Relaxed crystal structures

PdXe2F2 (I4/mmm), relaxed in r2SCAN:
{"group": "I4/mmm", "cell": {"a": 4.015, "c": 20.587}, "sites": [["Pd", "2a", 0, 0, 0], ["F", "4c", 0, 0.5, 0], ["Xe", "4e", 0, 0, 0.1648]]}

PdF2 (I41/amd), relaxed in HSE06:
{"group": "I4_1/amd", "origin": 1, "cell": {"a": 4.317, "c": 9.969}, "sites": [["Pd", "4a", 0, 0, 0], ["F", "8e", 0, 0, 0.2195]]}
